Relaxed surfaces of Zr2ScB5Na (P-3m1)

Miller indices refer to the conventional cell with roughly a = 3.2 Å, c = 26.6 Å. A slab's termination, or an adsorbate's site, needn't be the most stable one. Unless it was free, the lattice is the bulk crystal's, which may come from another functional.

A (0001) slab (20 B, 4 Na, 4 Sc and 8 Zr atoms), relaxed in r2SCAN with the first 24 atoms held:
36
Lattice="3.1777 0 0 0 5.5039 0 0 0 38.998" pbc="T T F"
B 1.589 0.917 12.731
B 0 1.835 12.732
B 0 3.669 12.731
B 1.589 4.587 12.732
Zr 0 0 14.504
Zr 1.589 2.752 14.504
B 1.589 0.917 16.276
B 0 1.835 16.276
B 0 3.669 16.276
B 1.589 4.587 16.276
Zr 0 0 18.048
Zr 1.589 2.752 18.048
B 1.589 0.917 19.821
B 0 1.835 19.821
B 0 3.669 19.821
B 1.589 4.587 19.821
Zr 0 0 21.593
Zr 1.589 2.752 21.593
B 1.589 0.917 23.387
B 0 1.835 23.389
B 0 3.669 23.387
B 1.589 4.587 23.389
Sc 0 0 25.052
Sc 1.589 2.752 25.052
Sc 0 0 7.485
Sc 1.589 2.752 7.485
B 1.589 0.918 9.169
B 0 1.834 9.169
B 0 3.669 9.169
B 1.589 4.586 9.169
Zr 0 0 10.966
Zr 1.589 2.752 10.966
Na 0.008 1.8 27.977
Na 1.575 4.551 28.858
Na 1.701 1.795 31.255
Na 0.103 4.546 32.93

A (0001) slab (10 B, 2 Na, 2 Sc and 4 Zr atoms), relaxed in r2SCAN:
18
Lattice="3.1777 0 0 -1.5888 2.752 0 0 0 38.8306" pbc="T T F"
Na 1.589 0.917 7.501
Sc 0 0 10.636
B 1.589 0.917 12.306
B 0 1.835 12.308
Zr 0 0 14.105
B 1.589 0.917 15.87
B 0 1.835 15.871
Zr 0 0 17.641
B 1.589 0.917 19.415
B 0 1.835 19.416
Zr 0 0 21.19
B 1.589 0.917 22.96
B 0 1.835 22.96
Zr 0 0 24.726
B 1.589 0.917 26.523
B 0 1.835 26.525
Sc 0 0 28.195
Na 0 1.835 31.33

A (01-14) slab (40 B, 8 Na, 8 Sc and 16 Zr atoms), relaxed in r2SCAN with the first 27 atoms held:
72
Lattice="3.1777 0 0 0 29.2848 0 0 0 25.0864" pbc="T T F"
Na 0 10.352 10.856
B 0 5.211 10.961
B 1.589 26.871 11.084
Sc 1.589 7.098 11.186
B 0 19.245 11.208
Zr 0 28.858 11.268
Zr 1.589 21.255 11.383
B 1.589 1.561 11.452
B 0 23.242 11.567
B 0 1.905 12.302
B 1.589 23.586 12.417
Zr 1.589 3.892 12.486
Zr 0 25.574 12.6
B 0 5.902 12.661
Sc 1.589 18.049 12.683
B 1.589 27.561 12.784
B 0 19.936 12.907
Na 0 14.795 13.013
Na 1.589 11.386 13.406
B 1.589 6.245 13.512
B 0 27.905 13.634
Sc 0 8.133 13.736
Zr 1.589 0.607 13.819
B 1.589 20.28 13.758
Zr 0 22.289 13.933
B 0 2.595 14.002
B 1.589 24.276 14.117
Na 0 13.168 6.553
Sc 1.589 16.518 7.133
Zr 0 23.565 7.574
B 1.589 25.361 7.822
B 0 4.085 7.912
Na 1.589 9.532 7.879
B 0 17.921 7.983
B 1.589 4.223 8.363
B 0 25.798 8.486
Sc 0 6.224 8.713
B 1.589 18.276 8.711
Zr 1.589 27.804 8.719
Zr 0 20.238 8.853
B 0 0.367 9.006
B 1.589 22.222 9.038
B 1.589 0.803 9.691
Na 1.589 13.63 9.756
Zr 0 2.792 9.909
B 0 22.564 9.853
B 1.589 4.886 10.116
Sc 0 17.004 10.123
Zr 1.589 24.522 10.103
B 0 26.524 10.232
B 1.589 18.903 10.374
B 1.589 2.926 14.86
Zr 0 4.91 14.979
B 0 24.607 14.986
B 1.589 6.858 15.219
Sc 0 19.142 15.247
Zr 1.589 26.667 15.184
B 1.589 20.999 15.45
B 0 28.651 15.381
Na 1.589 15.898 15.917
B 0 7.223 16.015
B 1.589 29.078 16.074
B 0 21.394 16.152
Sc 1.589 9.003 16.348
Zr 0 1.638 16.363
Na 0 12.387 16.505
Zr 1.589 23.201 16.486
B 1.589 3.629 16.61
B 0 25.288 16.769
B 1.589 25.471 17.224
B 0 4.081 17.268
Zr 1.589 5.857 17.513

A (10-14) slab (40 B, 8 Na, 8 Sc and 16 Zr atoms), relaxed in r2SCAN with the first 27 atoms held:
72
Lattice="3.1777 0 0 0 29.2848 0 0 0 25.0864" pbc="T T F"
Na 1.589 10.697 10.83
B 0 23.241 10.969
B 1.589 1.561 11.084
Zr 1.589 21.255 11.154
B 0 19.247 11.329
Zr 0 28.858 11.268
Sc 1.589 7.098 11.351
B 1.589 26.871 11.452
B 0 5.212 11.576
B 1.589 18.9 12.178
B 0 26.526 12.302
B 1.589 4.866 12.425
Sc 0 17.014 12.403
Zr 1.589 24.54 12.486
Zr 0 2.858 12.6
B 0 22.552 12.67
B 1.589 0.871 12.784
Na 0 13.416 12.923
Na 0 9.662 13.381
B 1.589 22.207 13.52
B 0 0.526 13.634
Zr 0 20.22 13.704
Zr 1.589 27.823 13.818
Sc 0 6.064 13.901
B 1.589 18.212 13.879
B 0 25.837 14.002
B 1.589 4.178 14.126
Na 0 15.868 7.089
Zr 0 4.828 7.573
Na 0 11.612 7.687
B 1.589 3.052 7.818
B 0 24.432 7.863
B 1.589 24.25 8.317
B 0 2.597 8.476
Zr 0 22.162 8.601
Zr 1.589 0.606 8.724
Sc 0 7.981 8.724
B 1.589 20.356 8.936
B 0 28.044 9.012
B 1.589 6.199 9.072
B 0 19.961 9.64
B 1.589 27.617 9.705
Sc 1.589 18.086 9.815
B 0 5.831 9.866
Zr 0 25.632 9.902
Na 1.589 14.549 9.957
Zr 1.589 3.878 10.106
B 1.589 23.573 10.101
B 0 1.894 10.227
B 0 17.881 14.719
B 1.589 25.492 14.854
B 0 3.843 14.969
Sc 1.589 15.986 15.032
Zr 0 23.493 14.981
Zr 1.589 1.753 15.173
B 1.589 21.541 15.229
B 0 29.051 15.392
B 0 21.202 16.046
B 1.589 28.616 16.079
Na 1.589 12.524 16.249
Zr 1.589 19.237 16.24
Na 1.589 8.563 16.308
Sc 1.589 5.15 16.379
B 0 17.288 16.39
Zr 0 26.773 16.368
B 1.589 24.769 16.598
B 0 3.168 16.722
B 1.589 16.957 17.137
B 1.589 3.02 17.177
B 0 24.332 17.263
Zr 1.589 22.54 17.512
Sc 0 15.576 17.985

A (10-10) slab (40 B, 8 Na, 8 Sc and 16 Zr atoms), relaxed in r2SCAN with the first 30 atoms held:
72
Lattice="3.1777 0 0 0 27.1371 0 0 0 26.0079" pbc="T T F"
B 0 0 11.169
B 0 3.545 11.169
B 0 7.113 11.169
Na 0 11.915 11.169
B 0 20.026 11.169
B 0 23.593 11.169
B 1.589 0 12.087
B 1.589 3.545 12.087
B 1.589 7.111 12.087
Na 1.589 15.222 12.087
B 1.589 20.024 12.087
B 1.589 23.592 12.087
Zr 0 1.772 13.004
Zr 0 5.316 13.004
Sc 0 8.776 13.004
Sc 0 18.361 13.004
Zr 0 21.821 13.004
Zr 0 25.366 13.004
B 1.589 0 13.921
B 1.589 3.545 13.921
B 1.589 7.113 13.921
Na 1.589 11.915 13.921
B 1.589 20.026 13.921
B 1.589 23.593 13.921
B 0 0 14.839
B 0 3.545 14.839
B 0 7.111 14.839
Na 0 15.222 14.839
B 0 20.024 14.839
B 0 23.592 14.839
Sc 0 8.048 7.259
Zr 0 1.753 7.584
Zr 0 21.822 7.586
Na 1.589 11.389 7.767
B 1.589 0.178 8.503
B 1.589 3.334 8.488
B 1.589 20.253 8.526
B 1.589 23.409 8.493
B 1.589 7.183 8.601
Na 0 14.992 8.876
B 0 0.036 9.301
B 0 3.484 9.292
B 0 20.116 9.329
B 0 23.559 9.291
B 0 7.1 9.397
Zr 1.589 5.273 10.192
Sc 1.589 18.42 10.168
Zr 1.589 25.365 10.175
Zr 1.589 1.769 10.336
Sc 1.589 8.808 10.257
Zr 1.589 21.832 10.343
Zr 1.589 5.305 15.665
Zr 1.589 25.368 15.672
Zr 1.589 1.772 15.833
Sc 1.589 8.717 15.84
Sc 1.589 18.329 15.751
Zr 1.589 21.864 15.816
B 0 20.038 16.611
B 0 3.578 16.717
B 0 7.021 16.679
B 0 23.653 16.716
B 0 27.101 16.707
Na 0 12.145 17.132
B 1.589 19.954 17.407
B 1.589 3.728 17.515
B 1.589 6.884 17.482
B 1.589 23.804 17.52
B 1.589 26.959 17.505
Na 1.589 15.748 18.241
Zr 0 5.315 18.422
Zr 0 25.384 18.423
Sc 0 19.089 18.749

A (10-14) slab (40 B, 8 Na, 8 Sc and 16 Zr atoms), relaxed in r2SCAN with the first 29 atoms held:
72
Lattice="3.1777 0 0 0 29.2848 0 0 0 27.1447" pbc="T T F"
B 0 5.212 11.391
B 1.589 18.9 11.994
B 0 26.526 12.118
B 1.589 4.866 12.241
Sc 0 17.014 12.219
Zr 1.589 24.54 12.302
Zr 0 2.858 12.416
B 0 22.552 12.486
B 1.589 0.871 12.6
Na 0 13.416 12.739
Na 0 9.662 13.197
B 1.589 22.207 13.335
B 0 0.526 13.45
Zr 0 20.22 13.52
Zr 1.589 27.823 13.634
Sc 0 6.064 13.717
B 1.589 18.212 13.695
B 0 25.837 13.818
B 1.589 4.178 13.942
B 0 17.866 14.544
B 1.589 25.492 14.668
B 0 3.831 14.791
Sc 1.589 15.98 14.769
Zr 0 23.505 14.852
Zr 1.589 1.823 14.966
B 1.589 21.518 15.036
B 0 29.122 15.15
Na 1.589 12.381 15.289
Na 1.589 8.628 15.747
B 1.589 2.7 7.786
B 0 2.496 8.236
Zr 1.589 0.431 8.537
B 0 27.925 8.875
B 1.589 6.146 9.231
B 1.589 27.516 9.543
B 0 5.945 9.677
Na 1.589 14.74 9.725
Sc 1.589 18.193 9.748
Zr 1.589 3.868 9.841
Zr 0 25.538 9.756
B 0 1.834 10.015
B 1.589 23.67 10.045
Na 1.589 10.912 10.195
B 0 23.246 10.717
B 1.589 1.516 10.865
Zr 1.589 21.311 11.018
Zr 0 28.838 11.134
B 0 19.252 11.187
Sc 1.589 7.162 11.275
B 1.589 26.839 11.263
B 0 21.198 15.895
Zr 1.589 19.198 16.025
B 1.589 28.777 15.968
Zr 0 26.752 16.165
B 0 17.221 16.256
Sc 1.589 4.974 16.371
B 1.589 24.801 16.43
B 0 3.076 16.472
B 1.589 16.871 17.091
B 0 24.366 17.104
B 1.589 2.715 17.294
Sc 0 14.947 17.287
Zr 0 0.759 17.421
Zr 1.589 22.502 17.396
B 0 20.524 17.624
Na 0 11.095 18.272
B 1.589 20.105 18.29
Zr 0 18.297 18.616
Sc 0 3.726 18.77
Na 0 7.232 18.792
B 1.589 16.214 18.864
B 0 16.023 19.3

A (10-11) slab (40 B, 8 Na, 8 Sc and 16 Zr atoms), relaxed in r2SCAN:
72
Lattice="3.1777 0 0 1.5888 27.2763 0 0 0 25.5942" pbc="T T F"
Na 1.589 15.204 7.255
Zr 3.178 1.791 7.635
B 3.178 19.8 7.926
Zr 3.178 5.148 7.956
Sc 3.178 8.363 8.065
B 3.178 23.589 8.182
B 1.589 0.149 8.367
B 1.589 19.79 8.411
B 1.589 3.407 8.714
Na 1.589 11.589 8.71
B 1.589 23.563 8.661
B 1.589 6.82 8.963
B 1.589 27.206 9.133
Sc 3.178 17.986 9.306
Zr 3.178 21.582 9.464
B 3.178 3.319 9.595
Zr 3.178 25.348 9.806
B 3.178 6.765 9.853
B 1.589 19.676 10.277
Zr 1.589 1.543 10.363
Na 3.178 14.8 10.442
B 1.589 23.374 10.523
Zr 1.589 4.971 10.666
Sc 1.589 8.423 10.768
B 1.589 26.954 10.994
B 3.178 19.622 11.185
B 3.178 23.271 11.413
B 3.178 3.173 11.457
B 3.178 6.711 11.692
B 3.178 26.826 11.883
Na 3.178 11.51 11.958
Sc 1.589 17.901 11.983
Zr 1.589 21.386 12.19
B 1.589 3.076 12.365
Zr 1.589 24.953 12.53
B 1.589 6.651 12.59
B 3.178 19.515 13.004
Zr 3.178 1.213 13.065
B 3.178 23.09 13.23
Zr 3.178 4.779 13.404
Sc 3.178 8.265 13.611
Na 1.589 14.656 13.636
B 3.178 26.616 13.712
B 1.589 19.455 13.903
B 1.589 22.993 14.137
B 1.589 2.894 14.181
B 1.589 6.543 14.41
B 1.589 26.488 14.601
Sc 3.178 17.743 14.826
Zr 3.178 21.195 14.928
B 3.178 2.791 15.071
Na 1.589 11.365 15.152
Zr 3.178 24.622 15.231
B 3.178 6.49 15.317
B 1.589 19.4 15.741
Zr 1.589 0.818 15.788
B 1.589 22.847 16
Zr 1.589 4.583 16.13
Sc 1.589 8.18 16.288
B 1.589 26.236 16.461
B 3.178 19.346 16.631
B 3.178 2.603 16.933
Na 3.178 14.576 16.884
B 3.178 22.759 16.88
B 3.178 6.376 17.184
B 3.178 26.017 17.227
B 1.589 2.577 17.412
Sc 1.589 17.803 17.53
Zr 1.589 21.018 17.639
B 1.589 6.366 17.668
Zr 1.589 24.375 17.959
Na 3.178 10.962 18.339

A (10-13) slab (40 B, 8 Na, 8 Sc and 16 Zr atoms), relaxed in r2SCAN with the first 31 atoms held:
72
Lattice="3.1777 0 0 1.5888 28.3652 0 0 0 27.4405" pbc="T T F"
B 1.589 19.424 11.573
B 3.178 23.105 11.734
Sc 1.589 7.595 11.81
B 1.589 2.056 12.042
Sc 3.178 17.566 11.966
B 3.178 5.737 12.203
Zr 3.178 0.093 12.404
B 1.589 22.838 12.611
Na 3.178 14.029 12.808
B 3.178 26.496 12.766
Zr 3.178 20.876 12.973
B 1.589 5.468 13.08
B 1.589 18.892 13.329
Zr 3.178 3.484 13.435
Na 3.178 10.331 13.601
B 1.589 26.229 13.643
B 1.589 1.522 13.797
Zr 3.178 24.267 14.005
B 3.178 18.623 14.206
Sc 3.178 6.794 14.442
B 1.589 22.304 14.367
Sc 1.589 16.765 14.599
B 3.178 1.255 14.675
B 1.589 4.936 14.836
Zr 3.178 27.657 15.036
B 3.178 22.037 15.244
Na 1.589 13.228 15.441
B 1.589 25.695 15.398
Zr 1.589 20.075 15.606
B 3.178 4.667 15.713
B 3.178 18.091 15.961
B 3.178 27.961 7.826
B 1.589 27.825 8.302
Zr 3.178 25.78 8.758
B 1.589 23.967 9.232
Sc 1.589 18.515 9.399
Na 1.589 15.077 9.688
Zr 1.589 0.865 9.811
B 1.589 6.368 9.907
B 3.178 23.624 9.933
B 1.589 27.271 10.12
B 3.178 6.216 10.38
Zr 1.589 21.731 10.382
Na 1.589 11.314 10.511
B 3.178 19.698 10.741
Zr 1.589 4.234 10.837
B 3.178 27.02 10.994
B 3.178 2.297 11.195
Zr 1.589 25.071 11.412
Zr 1.589 2.669 16.05
B 3.178 25.422 16.238
B 3.178 0.701 16.445
Na 1.589 9.475 16.581
Zr 1.589 23.431 16.604
B 1.589 17.844 16.837
B 3.178 21.535 17.049
Sc 1.589 5.982 17.153
Sc 3.178 15.942 17.204
B 1.589 0.429 17.311
B 3.178 4.104 17.442
Zr 1.589 26.836 17.63
B 1.589 21.193 17.76
Zr 3.178 19.388 18.238
B 1.589 3.844 18.287
Na 3.178 12.283 18.608
Zr 3.178 1.867 18.656
B 1.589 17.342 18.661
B 3.178 17.186 19.113
B 3.178 28.247 19.122
Sc 3.178 5.017 19.645
Na 3.178 8.434 19.593
B 1.589 28.106 19.602

A (10-12) slab (40 B, 8 Na, 8 Sc and 16 Zr atoms), relaxed in r2SCAN:
72
Lattice="3.1777 0 0 0 27.6897 0 0 0 25.278" pbc="T T F"
Sc 0 8.089 7.173
Na 1.589 15.353 7.381
B 1.589 3.123 7.719
Zr 1.589 21.81 7.787
B 0 26.99 7.818
B 0 3.019 8.15
Na 1.589 11.368 8.234
B 1.589 6.91 8.267
Zr 1.589 25.29 8.26
B 0 20.149 8.415
Zr 1.589 0.898 8.704
B 0 6.667 9.039
B 0 23.38 8.96
B 1.589 19.872 9.179
Zr 1.589 4.745 9.47
B 0 26.788 9.531
Sc 0 18.056 9.648
B 1.589 23.229 9.825
B 0 2.678 9.973
Sc 1.589 8.144 10.225
Na 0 14.581 10.446
B 1.589 26.652 10.401
Zr 0 21.387 10.494
B 0 6.302 10.779
B 1.589 2.519 10.863
B 1.589 19.439 10.967
Zr 0 24.782 11.034
Zr 0 0.612 11.51
Na 0 11.09 11.63
B 1.589 6.1 11.656
B 1.589 22.931 11.687
B 0 19.237 11.845
Zr 0 4.113 12.124
B 1.589 26.395 12.195
Sc 1.589 17.398 12.352
B 0 22.759 12.593
B 1.589 2.196 12.685
Sc 0 7.556 12.926
B 0 26.249 13.083
Zr 1.589 20.842 13.154
B 1.589 5.717 13.433
B 0 2.024 13.591
Na 1.589 13.864 13.648
B 0 18.855 13.622
Zr 1.589 24.343 13.768
Zr 1.589 0.173 14.244
B 0 5.515 14.311
B 0 22.435 14.415
B 1.589 18.653 14.499
Zr 1.589 3.567 14.784
Na 1.589 10.374 14.832
B 0 25.992 14.877
Sc 0 16.81 15.053
B 1.589 22.276 15.305
B 0 1.726 15.453
Sc 1.589 6.898 15.63
B 1.589 25.856 15.747
Zr 0 20.209 15.808
B 0 5.082 16.099
B 1.589 18.287 16.239
B 1.589 1.574 16.318
Zr 0 24.056 16.574
B 1.589 4.805 16.863
Na 0 13.587 17.044
B 0 18.045 17.011
Zr 0 27.354 17.018
B 1.589 21.936 17.128
Zr 0 3.144 17.491
B 1.589 25.654 17.46
B 0 21.831 17.559
Na 0 9.602 17.897
Sc 1.589 16.866 18.105

A (01-13) slab (40 B, 8 Na, 8 Sc and 16 Zr atoms), relaxed in r2SCAN with the first 29 atoms held:
72
Lattice="3.1777 0 0 -1.5888 28.3652 0 0 0 25.8464" pbc="T T F"
B 1.589 8.138 11.011
B 0 4.459 11.171
Sc 1.589 19.969 11.247
Na 0 16.699 11.283
Sc 0 9.998 11.404
Na 1.589 13.268 11.368
B 1.589 25.508 11.48
B 0 21.829 11.64
Zr 0 27.471 11.841
B 1.589 4.726 12.049
B 0 1.068 12.203
Zr 0 6.688 12.411
B 1.589 22.094 12.518
B 1.589 8.674 12.766
Zr 0 24.08 12.873
B 1.589 1.335 13.081
B 1.589 26.042 13.235
Zr 0 3.297 13.443
B 0 8.939 13.644
B 1.589 5.26 13.804
Na 1.589 17.5 13.916
Sc 0 20.77 13.88
Sc 1.589 10.799 14.037
Na 0 14.069 14.001
B 0 26.309 14.113
B 1.589 22.63 14.273
Zr 1.589 28.272 14.474
B 0 5.527 14.682
B 1.589 1.869 14.836
Zr 0 22.588 7.696
B 1.589 7.27 7.871
Na 1.589 16.028 8.089
B 1.589 24.354 8.099
Zr 0 1.738 8.265
B 0 7.366 8.338
Na 0 12.554 8.354
Sc 0 19.352 8.563
B 1.589 3.493 8.671
B 0 24.724 8.804
Sc 1.589 9.325 8.855
B 1.589 21.092 9.057
Zr 1.589 26.641 9.235
B 0 3.852 9.392
B 1.589 0.269 9.596
Zr 1.589 5.819 9.749
B 0 21.375 9.887
B 0 7.883 10.142
Zr 1.589 23.297 10.298
B 0 0.535 10.437
B 0 25.248 10.611
Zr 1.589 2.466 10.867
Zr 1.589 7.49 14.977
B 0 22.876 15.14
B 0 9.409 15.394
Zr 1.589 24.917 15.527
B 0 2.121 15.729
B 0 26.857 15.89
Zr 1.589 4.147 16.104
B 1.589 9.693 16.224
Sc 1.589 21.427 16.423
B 0 6.103 16.455
B 1.589 27.192 16.622
Sc 0 11.44 16.707
Na 0 18.21 16.934
B 0 23.382 16.95
Zr 1.589 0.586 17.102
B 1.589 6.462 17.179
Na 1.589 14.751 17.203
B 1.589 23.48 17.417
B 0 2.64 17.567
Zr 0 8.206 17.585
B 1.589 2.781 18.035

A (01-12) slab (40 B, 8 Na, 8 Sc and 16 Zr atoms), relaxed in r2SCAN with the first 32 atoms held:
72
Lattice="3.1777 0 0 0 27.6897 0 0 0 27.3966" pbc="T T F"
B 1.589 3.657 11.485
Zr 0 25.953 11.643
B 0 7.334 11.675
B 1.589 20.536 11.805
B 1.589 0.182 12.19
Sc 1.589 9.148 12.243
Zr 0 22.479 12.347
B 0 3.838 12.384
Na 0 12.407 12.518
Na 1.589 15.83 12.76
Zr 1.589 5.757 12.931
B 1.589 24.398 12.894
Sc 0 19.089 13.035
B 0 0.365 13.089
B 0 7.701 13.473
Zr 1.589 2.283 13.635
B 1.589 20.903 13.603
B 0 24.58 13.793
B 0 4.204 14.182
Zr 1.589 26.5 14.34
B 1.589 7.881 14.372
B 0 21.083 14.502
B 0 0.729 14.887
Sc 0 9.695 14.94
Zr 1.589 23.026 15.044
B 1.589 4.386 15.081
Na 1.589 12.954 15.215
Na 0 16.377 15.457
Zr 0 6.304 15.628
B 0 24.945 15.591
Sc 1.589 19.636 15.732
B 1.589 0.912 15.786
B 1.589 23.387 7.843
Zr 1.589 1.242 8.33
B 0 23.483 8.334
B 0 6.775 8.468
B 0 2.943 8.898
B 1.589 6.824 8.94
Zr 1.589 25.439 8.97
Na 1.589 11.969 9.445
Na 0 15.418 9.489
B 0 27.357 9.52
Sc 0 8.724 9.646
B 1.589 3.232 9.652
Zr 1.589 21.949 9.685
Zr 0 5.146 10.196
B 0 23.857 10.183
Sc 1.589 18.642 10.341
B 1.589 27.533 10.384
B 1.589 7.163 10.788
B 0 20.356 10.948
Zr 0 1.715 10.994
B 1.589 24.039 11.074
B 1.589 8.184 16.173
B 0 21.465 16.29
Zr 0 2.877 16.371
B 1.589 25.125 16.448
B 1.589 4.781 16.93
B 0 8.396 17.027
Zr 0 27.005 16.99
B 1.589 21.632 17.182
B 1.589 1.249 17.66
B 0 5.066 17.697
Sc 1.589 10.091 17.666
Zr 0 23.586 17.689
B 0 1.342 18.156
Zr 1.589 6.778 18.256
Sc 0 20.136 18.372
Na 0 13.36 18.459
Na 1.589 16.862 18.514
B 1.589 22.031 19.019
B 0 22.107 19.501

A (01-12) slab (40 B, 8 Na, 8 Sc and 16 Zr atoms), relaxed in r2SCAN with the first 26 atoms held:
72
Lattice="3.1777 0 0 0 27.6897 0 0 0 25.5464" pbc="T T F"
B 0 7.701 10.91
B 1.589 20.903 11.04
Zr 1.589 2.283 11.073
B 0 24.58 11.23
B 0 4.204 11.619
B 1.589 7.881 11.809
Zr 1.589 26.5 11.777
B 0 21.083 11.94
B 0 0.729 12.324
Sc 0 9.695 12.377
B 1.589 4.386 12.518
Zr 1.589 23.026 12.481
Na 1.589 12.954 12.652
Na 0 16.377 12.894
B 0 24.945 13.028
Zr 0 6.304 13.065
B 1.589 0.912 13.223
Sc 1.589 19.636 13.169
B 1.589 8.248 13.607
B 0 21.45 13.737
Zr 0 2.83 13.77
B 1.589 25.127 13.927
B 1.589 4.751 14.316
B 0 8.428 14.506
Zr 0 27.047 14.474
B 1.589 21.63 14.637
Na 0 15.91 6.392
Sc 1.589 19.009 7.469
Zr 0 5.241 7.759
B 0 23.915 7.994
B 1.589 27.669 7.991
B 1.589 6.939 8.348
Zr 0 1.694 8.351
B 1.589 24.04 8.454
B 0 20.215 8.562
B 1.589 3.66 8.942
Zr 0 26.107 8.973
B 0 7.234 9.107
B 1.589 20.474 9.321
Na 0 12.379 9.45
Sc 1.589 9.033 9.617
Na 1.589 15.818 9.644
B 1.589 0.234 9.694
B 0 3.835 9.805
Zr 0 22.4 9.784
B 1.589 24.418 10.305
Zr 1.589 5.716 10.429
B 0 0.399 10.556
Sc 0 19.026 10.561
B 1.589 1.242 14.99
Sc 1.589 10.305 14.986
Zr 0 23.615 15.117
B 0 4.913 15.242
B 1.589 25.495 15.741
Zr 1.589 6.93 15.762
B 0 1.407 15.852
Na 0 13.513 15.903
Sc 0 20.297 15.929
Na 1.589 16.951 16.096
B 0 8.857 16.226
B 1.589 22.097 16.44
Zr 1.589 3.223 16.573
B 0 25.67 16.604
B 1.589 9.116 16.984
B 0 5.29 17.093
B 0 22.392 17.199
Zr 1.589 27.637 17.195
B 0 1.662 17.555
B 1.589 5.416 17.552
Zr 1.589 24.09 17.787
Sc 0 10.322 18.077
Na 1.589 13.421 19.154

A (01-14) slab (40 B, 8 Na, 8 Sc and 16 Zr atoms), relaxed in r2SCAN with the first 36 atoms held:
72
Lattice="3.1777 0 0 0 29.2848 0 0 0 26.3041" pbc="T T F"
B 0 1.905 10.97
B 1.589 23.586 11.084
Zr 1.589 3.892 11.154
B 0 5.902 11.328
Zr 0 25.574 11.268
Sc 1.589 18.049 11.351
B 1.589 27.561 11.452
B 0 19.936 11.575
Na 0 14.795 11.681
Na 1.589 11.386 12.073
B 1.589 6.245 12.179
B 0 27.905 12.302
Sc 0 8.133 12.403
B 1.589 20.28 12.426
Zr 1.589 0.607 12.486
Zr 0 22.289 12.6
B 0 2.595 12.67
B 1.589 24.276 12.784
B 1.589 2.94 13.52
B 0 24.621 13.634
Zr 0 4.927 13.704
Zr 1.589 26.609 13.818
B 1.589 6.936 13.878
Sc 0 19.083 13.901
B 0 28.595 14.002
B 1.589 20.971 14.125
Na 1.589 15.83 14.231
Na 0 12.421 14.624
B 0 7.279 14.729
B 1.589 28.94 14.852
Zr 0 1.642 15.036
Sc 1.589 9.167 14.953
B 0 21.314 14.976
B 1.589 3.63 15.22
Zr 1.589 23.324 15.15
B 0 25.311 15.334
Zr 0 20.338 7.574
B 1.589 22.115 7.817
Na 1.589 13.843 8.542
B 0 22.567 8.479
Sc 0 17.193 8.729
Zr 1.589 24.562 8.719
B 0 26.414 9.014
B 1.589 5.119 9.122
Na 0 10.416 9.132
B 1.589 18.967 9.069
B 0 5.258 9.578
B 1.589 26.864 9.688
Sc 1.589 7.252 9.929
B 0 19.329 9.868
Zr 0 28.895 9.94
Zr 1.589 21.278 10.106
B 0 23.261 10.224
B 1.589 1.448 10.252
B 0 3.955 16.08
B 1.589 25.768 16.052
Zr 1.589 5.938 16.198
B 0 7.887 16.436
Sc 1.589 19.964 16.375
Zr 0 27.605 16.365
B 1.589 0.352 16.616
B 0 21.958 16.726
B 1.589 8.249 17.235
Na 0 16.8 17.172
B 1.589 22.097 17.182
B 0 0.802 17.29
Zr 1.589 2.654 17.585
Sc 0 10.023 17.575
B 0 4.649 17.826
Na 1.589 13.373 17.762
B 1.589 5.101 18.487
Zr 0 6.878 18.73

A (01-11) slab (40 B, 8 Na, 8 Sc and 16 Zr atoms), relaxed in r2SCAN with the first 32 atoms held:
72
Lattice="3.1777 0 0 -1.5888 27.2763 0 0 0 28.2997" pbc="T T F"
B 1.589 0.463 11.868
Sc 0 9.287 11.895
Zr 0 5.845 12.244
B 0 24.212 12.226
Na 1.589 12.502 12.491
Zr 0 2.318 12.602
B 0 20.662 12.586
B 1.589 7.725 12.976
Zr 1.589 26.069 12.96
Na 0 15.885 13.07
B 1.589 4.175 13.336
Zr 1.589 22.542 13.317
B 1.589 0.648 13.693
Sc 1.589 19.1 13.666
B 0 7.815 13.889
B 0 24.398 14.051
B 0 4.267 14.249
B 0 20.849 14.411
B 0 0.74 14.606
Sc 1.589 9.564 14.633
Zr 1.589 6.122 14.982
B 1.589 24.49 14.964
Na 0 12.78 15.229
Zr 1.589 2.596 15.34
B 1.589 20.94 15.324
B 0 8.002 15.714
Zr 0 26.347 15.698
Na 1.589 16.162 15.808
B 0 4.452 16.074
Zr 0 22.82 16.055
B 0 0.926 16.431
Sc 0 19.378 16.404
B 1.589 7.19 7.898
B 0 7.22 8.386
B 1.589 0.126 8.569
B 0 0.171 9.075
Sc 1.589 9.042 9.215
Na 0 12.312 9.402
Zr 1.589 5.544 9.557
Na 1.589 15.789 9.811
Zr 1.589 2.038 9.904
B 0 7.439 10.255
Zr 0 25.777 10.256
B 0 3.885 10.637
Zr 0 22.281 10.681
Sc 0 18.96 10.914
B 0 0.361 10.957
B 1.589 7.519 11.159
B 1.589 24.104 11.344
B 1.589 3.984 11.51
B 1.589 20.599 11.704
B 1.589 8.102 16.581
B 1.589 24.698 16.811
B 1.589 4.545 16.988
B 1.589 21.112 17.138
B 1.589 1.026 17.303
Sc 0 9.748 17.353
Zr 0 6.398 17.679
B 0 24.801 17.711
Zr 0 2.869 18.034
B 0 21.18 18.041
Zr 1.589 26.668 18.386
Na 1.589 12.861 18.532
Zr 1.589 23.093 18.812
B 1.589 4.742 18.868
Na 0 16.279 18.908
Sc 1.589 19.526 19.033
B 0 4.798 19.367
B 0 25.031 19.589
B 0 21.321 19.915
B 1.589 25.058 20.093
B 1.589 21.355 20.403
